Relaxed structures from a DFT study of the asymmetric 43.2° grain boundary (5 -8 4)/(-10 -2 1) (Σ35) in L12 Al3Sc

They can include metastable forms and reference structures, such as a clean host or a free molecule. Learned potentials proposed many of the starting structures, and made any amorphous part.

A form of the boundary (243 Al and 81 Sc atoms), relaxed in r2SCAN:
324
Lattice="9.1379 0 -0.0086 0 18.7272 0 3.41 7.6059 33.2566" pbc="T T T"
Al 4.569 0 0
Al 0 9.364 0
Sc 6.397 2.234 0.196
Al 1.831 11.598 0.218
Al 8.223 4.462 0.384
Al 3.661 13.82 0.42
Sc 0.911 6.69 0.577
Al 5.485 16.042 0.616
Al 2.743 8.918 0.791
Al 7.313 18.279 0.793
Al 9.14 1.79 0.987
Sc 4.578 11.147 1.015
Al 1.815 4.014 1.18
Al 6.406 13.368 1.23
Al 3.652 6.242 1.366
Sc 8.231 15.6 1.418
Al 5.486 8.474 1.588
Al 0.916 17.837 1.593
Sc 2.739 1.345 1.79
Al 7.313 10.695 1.82
Al 4.573 3.567 1.987
Al 9.136 12.926 2.035
Sc 6.393 5.798 2.183
Al 1.834 15.144 2.208
Al 8.22 8.018 2.398
Al 3.64 17.379 2.396
Al 5.478 0.898 2.579
Sc 0.912 10.248 2.607
Al 7.326 3.136 2.794
Al 2.748 12.484 2.814
Al 9.129 5.355 3
Sc 4.575 14.702 3.035
Al 1.813 7.57 3.168
Al 6.391 16.934 3.183
Al 3.666 9.807 3.393
Sc 8.215 19.184 3.377
Al 0.904 2.704 3.598
Al 5.499 12.032 3.639
Sc 2.737 4.915 3.742
Al 7.336 14.266 3.844
Al 4.568 7.135 3.944
Al 9.165 16.502 3.991
Sc 6.405 9.357 4.229
Al 1.819 18.774 4.191
Al 3.635 2.247 4.385
Al 8.235 11.586 4.445
Al 5.48 4.459 4.578
Sc 0.948 13.818 4.647
Al 7.3 6.684 4.79
Al 2.747 16.046 4.84
Sc 4.546 18.295 4.927
Al 9.11 8.873 5.004
Al 6.438 1.798 5.222
Al 1.835 11.139 5.183
Sc 8.194 4.08 5.469
Al 3.676 13.386 5.478
Al 0.929 6.199 5.647
Al 5.519 15.607 5.639
Sc 2.709 8.419 5.713
Al 7.277 17.778 5.719
Al 9.182 1.453 6.003
Al 4.568 10.661 6.036
Al 1.862 3.569 6.221
Sc 6.394 12.887 6.242
Al 3.708 5.808 6.303
Al 8.256 15.213 6.376
Sc 0.931 17.482 6.533
Al 5.43 7.933 6.554
Sc 4.604 3.088 6.934
Al 2.628 19.755 6.882
Al 7.237 10.214 7.032
Al 9.132 12.384 7.04
Al 3.645 16.768 7.302
Sc 8.151 7.438 7.423
Al 0.827 9.748 7.444
Al 5.45 19.138 7.42
Sc 2.705 12.029 7.751
Al 7.264 2.704 7.939
Al 8.083 18.8 7.976
Al 9.309 4.699 8.145
Al 4.573 14.308 8.053
Al 6.259 5.341 8.216
Al 3.555 9.237 8.233
Sc 1.514 14.911 8.377
Sc 6.412 16.549 8.374
Al 1.861 7.14 8.464
Al 3.246 4.756 8.611
Al 7.697 13.947 8.644
Al 5.748 8.189 9.167
Al 9.908 17.525 9.39
Sc 3.517 18.578 9.438
Al 8.236 9.282 9.541
Al 1.725 10.223 9.846
Al 4.523 11.063 9.812
Al 6.311 19.345 9.849
Sc 9.13 20.383 9.89
Al 2.67 2.515 9.964
Al 7.154 11.767 9.999
Al 9.838 12.698 10.074
Sc 5.353 3.339 10.204
Al 3.383 13.504 10.324
Al 8.044 4.192 10.485
Al 6.054 14.506 10.606
Sc 1.586 5.183 10.693
Al 8.871 15.394 10.735
Al 4.453 6.011 10.783
Sc 7.226 6.864 11.007
Al 2.603 16.222 10.958
Al 9.95 7.877 11.175
Al 5.341 17.137 11.196
Sc 3.6 8.671 11.345
Al 8.093 18.013 11.413
Al 6.305 9.594 11.631
Al 1.684 18.942 11.624
Al 4.416 19.877 11.831
Sc 9.012 10.544 11.926
Al 2.629 11.389 12.08
Al 7.191 20.747 12.052
Al 9.933 2.916 12.252
Sc 5.325 12.265 12.272
Al 3.526 3.811 12.418
Al 8.05 13.191 12.371
Al 6.23 4.693 12.622
Sc 1.654 14.057 12.618
Al 8.987 5.602 12.842
Al 4.397 14.942 12.834
Al 2.639 6.496 13
Sc 7.147 15.816 13.056
Al 5.361 7.36 13.212
Al 9.895 16.722 13.19
Al 8.101 8.261 13.426
Sc 3.496 17.622 13.408
Al 1.723 9.142 13.624
Al 6.252 18.505 13.589
Al 4.435 10.027 13.826
Sc 9.006 19.413 13.838
Al 7.167 10.934 14.047
Al 2.607 20.306 14.039
Sc 5.349 21.183 14.23
Al 9.924 11.843 14.25
Al 8.087 3.362 14.439
Al 3.508 12.728 14.44
Sc 1.693 4.26 14.62
Al 6.255 13.613 14.64
Al 4.437 5.142 14.818
Al 8.989 14.51 14.824
Sc 7.177 6.037 15.028
Al 2.58 15.403 15.026
Al 9.923 6.929 15.231
Al 5.323 16.283 15.224
Sc 3.528 7.809 15.435
Al 8.076 17.181 15.423
Al 6.265 8.704 15.621
Al 1.681 18.065 15.622
Sc 9.007 9.599 15.831
Al 4.427 18.958 15.824
Al 2.612 10.485 16.031
Al 7.167 19.857 16.031
Sc 5.352 11.377 16.229
Al 9.911 20.75 16.235
Al 8.089 12.273 16.448
Al 3.514 21.638 16.429
Al 6.258 3.803 16.63
Sc 10.827 13.167 16.621
Al 9.034 4.695 16.819
Al 4.459 14.06 16.8
Al 2.637 5.583 17.013
Sc 7.196 14.956 17.019
Al 5.381 6.476 17.217
Al 9.936 15.848 17.217
Al 8.121 7.375 17.424
Sc 3.541 16.734 17.417
Al 10.867 8.268 17.626
Al 6.282 17.629 17.627
Al 4.472 9.152 17.825
Sc 9.02 18.524 17.813
Al 7.225 10.05 18.024
Al 2.625 19.404 18.017
Al 9.968 10.93 18.222
Sc 5.371 20.296 18.22
Al 3.559 11.823 18.424
Al 8.111 21.191 18.43
Al 6.293 12.72 18.608
Sc 10.855 22.073 18.628
Al 9.04 13.605 18.808
Al 4.461 22.972 18.809
Sc 7.199 5.151 19.018
Al 2.624 14.49 18.998
Al 9.941 6.027 19.209
Al 5.381 15.399 19.201
Sc 3.542 6.921 19.41
Al 8.113 16.306 19.422
Al 10.825 17.191 19.624
Al 6.296 7.828 19.659
Sc 9.052 8.712 19.84
Al 4.447 18.072 19.822
Al 7.187 18.973 20.036
Al 2.653 9.611 20.058
Sc 5.401 10.517 20.192
Al 9.909 19.838 20.248
Al 8.151 11.391 20.414
Al 3.561 20.731 20.406
Sc 10.894 12.277 20.63
Al 6.318 21.64 20.626
Al 9.022 22.522 20.83
Al 4.498 13.142 20.877
Sc 7.223 14.068 20.976
Al 2.615 23.417 20.996
Al 5.357 5.586 21.196
Al 9.919 14.944 21.168
Sc 3.535 15.789 21.322
Al 8.132 6.456 21.417
Al 10.864 7.391 21.624
Al 6.243 16.739 21.617
Al 4.455 8.32 21.835
Sc 8.948 17.662 21.903
Al 7.207 9.196 22.052
Al 2.598 18.456 22.073
Sc 5.322 19.469 22.24
Al 9.945 10.111 22.29
Al 3.677 10.939 22.513
Al 8.094 20.322 22.465
Al 6.494 11.827 22.642
Sc 10.961 21.15 22.555
Al 4.504 22.141 22.763
Al 9.165 12.829 22.924
Sc 7.195 22.994 23.044
Al 2.71 13.635 23.174
Al 5.394 14.566 23.248
Al 9.878 23.818 23.284
Sc 3.418 5.95 23.358
Al 6.237 6.988 23.399
Al 8.025 15.27 23.436
Al 10.823 16.11 23.402
Al 4.312 17.051 23.706
Sc 9.031 7.755 23.81
Al 2.64 8.809 23.858
Al 6.8 18.144 24.081
Al 4.851 12.386 24.604
Al 9.302 21.578 24.637
Al 10.687 19.193 24.784
Sc 6.136 9.784 24.874
Sc 11.034 11.422 24.871
Al 8.993 17.096 25.015
Al 6.289 20.992 25.032
Al 3.239 21.634 25.103
Al 7.975 12.025 25.195
Al 4.465 7.533 25.272
Al 5.284 23.629 25.309
Sc 9.843 14.304 25.497
Al 7.098 7.195 25.827
Al 11.72 16.585 25.804
Sc 4.397 18.895 25.825
Al 8.903 9.565 25.946
Al 3.415 13.949 26.208
Al 5.311 16.119 26.216
Sc 7.944 23.245 26.314
Al 9.92 6.578 26.366
Sc 11.617 8.851 26.715
Al 7.118 18.4 26.694
Al 4.292 11.121 26.872
Al 8.84 20.526 26.944
Sc 6.154 13.446 27.006
Al 10.686 22.764 27.027
Al 7.98 15.672 27.212
Al 3.365 24.88 27.245
Al 5.271 8.556 27.528
Sc 9.839 17.914 27.535
Al 7.028 10.727 27.609
Al 11.619 20.134 27.601
Al 8.872 12.947 27.77
Sc 4.354 22.253 27.779
Al 6.11 24.535 28.026
Al 10.713 15.194 28.065
Al 3.438 17.46 28.244
Sc 8.002 8.038 28.321
Al 9.801 10.287 28.408
Al 5.248 19.649 28.458
Sc 11.6 12.515 28.601
Al 7.068 21.874 28.67
Al 4.313 14.747 28.803
Al 8.913 24.086 28.863
Sc 6.143 16.977 29.019
Al 10.729 7.559 29.057
Al 3.383 9.831 29.257
Al 7.98 19.198 29.304
Al 5.212 12.067 29.404
Sc 9.811 21.418 29.506
Al 7.049 14.302 29.609
Al 11.644 23.629 29.65
Sc 4.333 7.149 29.871
Al 8.882 16.527 29.855
Al 6.156 9.399 30.065
Al 10.735 18.763 30.08
Sc 7.973 11.631 30.213
Al 3.419 20.978 30.248
Al 9.799 13.849 30.434
Al 5.222 23.197 30.454
Sc 11.636 16.085 30.641
Al 7.07 25.435 30.669
Al 8.908 8.954 30.852
Al 4.328 18.315 30.85
Al 10.714 11.189 31.04
Sc 6.155 20.535 31.065
Al 3.412 13.408 31.213
Al 7.975 22.766 31.261
Al 5.235 15.638 31.428
Sc 9.809 24.988 31.458
Al 11.632 8.496 31.655
Al 7.062 17.859 31.66
Sc 4.317 10.733 31.83
Al 8.895 20.091 31.882
Al 6.142 12.965 32.018
Al 10.733 22.319 32.068
Sc 7.97 15.186 32.233
Al 3.408 24.544 32.26
Al 5.235 8.054 32.455
Al 9.804 17.415 32.457
Al 7.063 10.291 32.632
Sc 11.637 19.643 32.671
Al 8.887 12.514 32.828
Al 4.325 21.871 32.864
Al 10.717 14.735 33.03
Sc 6.151 24.099 33.052
